Relaxed surfaces of InSbO4 (I41md)

Miller indices refer to the conventional cell with roughly a = 6.7 Å, c = 6.4 Å. A slab's termination, or an adsorbate's site, needn't be the most stable one. Unless it was free, the lattice is the bulk crystal's, which may come from another functional.

A (100) slab (8 In, 32 O and 8 Sb atoms), relaxed in r2SCAN:
48
Lattice="6.471 0 0 0 6.7453 0 0 0 27.059" pbc="T T F"
O 4.65 0 6.993
O 1.773 0 7.165
In 6.407 0 8.111
Sb 3.288 0 8.314
O 6.318 2.132 8.268
O 6.318 4.614 8.268
O 3.344 2.123 8.433
O 3.344 4.622 8.433
In 1.574 3.373 8.562
Sb 4.877 3.373 8.681
O 4.77 0 9.633
O 1.699 0 9.748
O 1.477 3.373 10.614
O 4.996 3.373 10.627
Sb 1.689 0 11.729
In 4.843 0 11.702
O 3.137 1.309 11.795
O 3.137 5.437 11.795
O 0.129 1.315 11.875
O 0.129 5.431 11.875
Sb 0.085 3.373 11.968
In 3.208 3.373 11.986
O 1.517 3.373 13.25
O 4.998 3.373 13.214
O 1.763 0 13.845
O 4.752 0 13.809
Sb 3.32 0 15.091
In 6.443 0 15.073
O 3.365 2.058 15.184
O 3.365 4.687 15.184
O 6.372 2.064 15.264
Sb 4.925 3.373 15.33
O 6.372 4.681 15.264
In 1.608 3.373 15.357
O 1.761 0 16.432
O 4.713 0 16.445
O 4.935 3.373 17.311
O 1.535 3.373 17.426
Sb 1.642 0 18.378
In 4.81 0 18.497
O 0.109 1.249 18.626
O 0.109 5.496 18.626
Sb 0.053 3.373 18.745
O 3.083 1.241 18.791
O 3.083 5.504 18.791
In 3.171 3.373 18.948
O 5.008 3.373 19.894
O 1.415 3.373 20.066

A (110) slab (6 In, 24 O and 6 Sb atoms), relaxed in r2SCAN:
36
Lattice="5.7635 0 0 -2.1308 5.3552 0 0 0 28.1033" pbc="T T F"
O 4.545 1.051 7.015
O 0.326 3.498 7.11
In 0.877 5.324 7.961
Sb -1 2.586 8.143
O 2.966 2.044 8.777
O -1.005 4.494 9.026
O 0.05 1.755 9.617
O 2.02 4.687 9.585
In 1.853 2.697 10.439
Sb 3.64 5.269 10.495
O 1.634 0.721 11.399
O 3.586 3.529 11.358
O 0.698 3.578 11.935
O 4.534 0.676 11.97
In -1.019 2.669 12.861
Sb 0.744 5.283 12.856
O 2.982 1.724 13.779
O -0.836 4.613 13.754
O 0.229 1.935 14.349
O 1.917 4.401 14.324
Sb 1.81 2.605 15.247
In -2.084 5.347 15.242
O 3.469 3.353 16.133
O 1.763 0.901 16.168
O 4.652 0.852 16.745
O 0.569 3.399 16.705
Sb 4.705 2.591 17.608
In 2.918 0.019 17.665
O 3.086 2.01 18.518
O -1.016 4.432 18.487
O 0.06 1.816 19.077
O 1.9 4.722 19.327
Sb -2.066 5.263 19.96
In 1.943 2.646 20.142
O 1.391 0.82 20.993
O 3.48 3.728 21.088

A (310) slab (10 In, 40 O and 10 Sb atoms), relaxed in r2SCAN with the first 24 atoms held:
60
Lattice="6.471 0 0 -3.2355 10.6653 0 0 0 25.5838" pbc="T T F"
O 0.121 4.433 11.192
O 3.11 4.431 11.193
O -1.743 10.255 11.438
O 1.738 10.254 11.436
Sb 1.673 3.2 11.603
In 4.821 3.2 11.603
O -1.497 6.81 11.771
O 1.492 6.81 11.768
O 0.121 1.966 12.015
O 3.11 1.968 12.014
Sb 0.055 0 12.67
In 3.203 0 12.67
O -0.126 8.697 13.326
O 3.356 8.699 13.325
O 1.738 3.855 13.569
O 4.728 3.856 13.571
Sb -1.562 7.466 13.736
In 1.585 7.466 13.736
O 1.492 0.411 13.901
O 4.974 0.411 13.904
O -0.126 6.234 14.147
O 3.356 6.232 14.148
In -0.032 4.266 14.803
Sb 3.291 4.266 14.803
O 4.634 2.241 7.075
O 1.734 2.055 7.188
In -0.069 2.204 8.22
Sb 3.235 2.115 8.377
O 6.304 0.112 8.779
O 3.334 0.148 8.862
O 1.464 5.991 9.233
O -1.443 6.121 9.316
In -1.66 9.588 9.485
O 4.735 2.51 9.615
O 3.087 8.389 9.59
Sb 1.651 9.679 9.563
O 1.689 2.506 9.692
O 0.134 8.475 9.765
In 3.208 6.345 10.367
Sb 0.065 6.341 10.487
O 3.318 2.301 15.476
O -0.123 2.31 15.635
O -1.542 8.131 15.625
O 1.529 8.176 15.716
Sb 4.87 1.033 15.768
In 1.574 0.949 15.918
O 1.744 4.616 16.03
O 4.709 4.619 16.063
O 0.131 10.598 16.34
O 3.052 10.636 16.542
Sb 0.041 8.425 17.021
In 3.164 8.52 17.2
O 0.083 6.466 17.547
O 3.104 6.494 17.895
Sb 1.645 5.176 17.964
O -1.472 8.996 18.041
In 4.807 5.109 18.099
O 1.407 8.906 18.254
O 3.051 4.025 18.598
O 0.147 4.173 18.629
